Relaxed point defects in KSbAgNaS4 (I-4)

Each is one defect in a periodic cell, named by the atoms that it adds and removes. Nearby atoms may have rearranged, and its site needn't be the most stable one. Unless it was free, the lattice is the bulk crystal's, which may come from another functional.

One S vacancy (Ag6K6Na6S23Sb6, charge +2), relaxed in r2SCAN+rVV10:
47
Lattice="-7.0623 0 8.2175 -7.0623 0 -8.2175 -3.5311 -10.5934 -4.1087" pbc="T T T"
Sb -10.314 -10.371 -8.322
K -7.111 -0.232 -8.192
S -11.992 -9.259 -6.958
S -9.214 -4.858 -6.978
Ag -14.012 -10.592 -6.304
Ag -7.181 -3.561 -6.207
Na -10.72 -7.027 -5.849
S -8.27 -8.538 -5.659
S -5.743 -5.596 -5.438
S -13.009 -5.512 -5.24
S -8.179 -1.64 -4.911
Sb -7.011 -7.136 -4.197
K -10.415 -10.523 -4.052
K -10.583 -3.588 -4.143
K -3.649 -3.448 -4.1
Sb -14.195 -7.14 -4.007
S -5.589 -8.501 -2.881
S -8.561 -5.902 -2.94
S -12.656 -8.386 -2.73
S -15.723 -5.938 -2.646
S -5.538 -1.168 -2.601
Ag -3.853 -6.823 -2.407
Na -7.229 -3.392 -2.404
Ag -10.649 -7.012 -1.953
Ag -3.451 -0.058 -1.986
S -11.894 -4.891 -1.446
S -2.222 -2.142 -1.403
S -5.041 -4.835 -1.317
S -9.326 -9.041 -1.187
S -9.279 -1.949 -1.092
K -13.999 -6.958 -0.021
K -7.047 -7 0.038
Sb -10.644 -3.543 0.014
Sb -3.617 -3.502 -0.018
Sb -10.583 -10.571 0.072
Na -10.299 -0.245 1.169
S -9.147 -4.83 1.293
S -12.117 -2.305 1.389
S -4.918 -2.158 1.399
S -12.006 -9.33 1.52
Ag -7.085 -3.417 1.905
Na -10.498 -7.081 2.258
Na -3.417 -0.056 2.674
S -8.391 -1.445 2.931
S -8.361 -8.705 2.962
Na -7.086 -3.615 5.378
S -5.508 -1.298 5.384

One S vacancy (Ag6K6Na6S23Sb6), loosely relaxed in r2SCAN+rVV10:
47
Lattice="-7.0623 0 8.2175 -7.0623 0 -8.2175 -3.5311 -10.5934 -4.1087" pbc="T T T"
Sb -10.379 -10.369 -8.504
K -7.203 -0.206 -8.208
S -12 -9.255 -7.042
S -9.246 -4.97 -6.948
Ag -7.207 -3.589 -6.114
Na -10.702 -7.109 -5.886
S -8.296 -8.49 -5.422
S -5.725 -5.562 -5.324
S -15.437 -8.722 -5.203
S -12.982 -5.575 -5.245
S -8.339 -1.544 -5.172
Sb -7.034 -7.063 -4.074
K -10.599 -3.585 -4.093
K -3.596 -3.365 -4.076
Sb -14.176 -7.165 -3.98
S -5.549 -8.42 -2.809
S -5.591 -1.131 -2.838
S -12.626 -8.416 -2.73
S -8.463 -5.768 -2.727
S -15.657 -5.949 -2.579
Na -7.182 -3.291 -2.585
Na -14.144 -3.602 -2.375
Ag -3.819 -6.735 -2.322
Ag -10.462 -0.024 -2.286
Ag -3.455 -0.037 -2.221
Ag -10.582 -7.025 -2.027
S -9.255 -9.097 -1.296
S -11.914 -4.965 -1.329
S -5.073 -4.781 -1.289
S -2.201 -2.182 -1.322
S -9.292 -2.033 -1.141
K -6.845 -0.038 -0.06
Sb -10.571 -10.555 -0.014
Sb -3.569 -3.536 0.017
K -14.015 -7.049 0.088
K -7.05 -7.003 0.08
Sb -10.633 -3.568 0.057
Na -10.313 -0.235 1.038
S -11.98 -9.284 1.376
S -9.183 -4.858 1.388
S -12.116 -2.285 1.358
S -4.909 -2.221 1.433
Ag -7.08 -3.46 2.008
Na -10.547 -7.108 2.328
Na -3.446 -0.021 2.462
S -8.384 -1.401 2.813
S -5.565 -1.288 5.376

One S vacancy (Ag6K6Na6S23Sb6, charge +1, atomic moments summing to 0.7 μB), loosely relaxed in r2SCAN+rVV10:
47
Lattice="-7.0623 0 8.2175 -7.0623 0 -8.2175 -3.5311 -10.5934 -4.1087" pbc="T T T"
Sb -10.306 -10.348 -8.408
K -7.141 -0.241 -8.187
S -11.98 -9.231 -7.035
S -9.227 -4.895 -6.997
Ag -7.188 -3.589 -6.166
Na -10.721 -7.039 -5.912
S -8.304 -8.534 -5.571
S -5.728 -5.614 -5.412
S -13.001 -5.532 -5.203
S -8.221 -1.586 -5.007
Sb -7.007 -7.131 -4.161
K -10.431 -10.559 -4.083
K -10.58 -3.586 -4.11
K -3.632 -3.443 -4.1
Sb -14.201 -7.162 -3.983
S -8.508 -5.869 -2.877
S -5.584 -8.492 -2.84
S -12.666 -8.413 -2.713
Na -14.13 -3.627 -2.702
S -5.579 -1.171 -2.668
S -15.705 -5.952 -2.599
Na -7.227 -3.36 -2.475
Ag -3.845 -6.813 -2.369
Ag -10.434 -0.002 -2.213
Ag -3.472 -0.055 -2.065
Ag -10.633 -7.02 -1.993
S -11.904 -4.922 -1.38
S -2.225 -2.149 -1.399
S -5.065 -4.812 -1.326
S -9.306 -9.069 -1.215
S -9.279 -2.001 -1.102
K -14 -6.998 0.019
Sb -10.637 -3.556 0.045
Sb -3.612 -3.513 -0.021
Sb -10.581 -10.578 0.05
K -7.058 -6.993 0.058
Na -10.311 -0.253 1.116
S -9.16 -4.843 1.351
S -12.11 -2.299 1.39
S -4.915 -2.18 1.407
S -12.009 -9.319 1.474
Ag -7.082 -3.427 1.956
Na -10.503 -7.104 2.248
Na -3.428 -0.049 2.667
S -8.401 -1.431 2.895
S -8.369 -8.713 2.981
S -5.53 -1.291 5.395
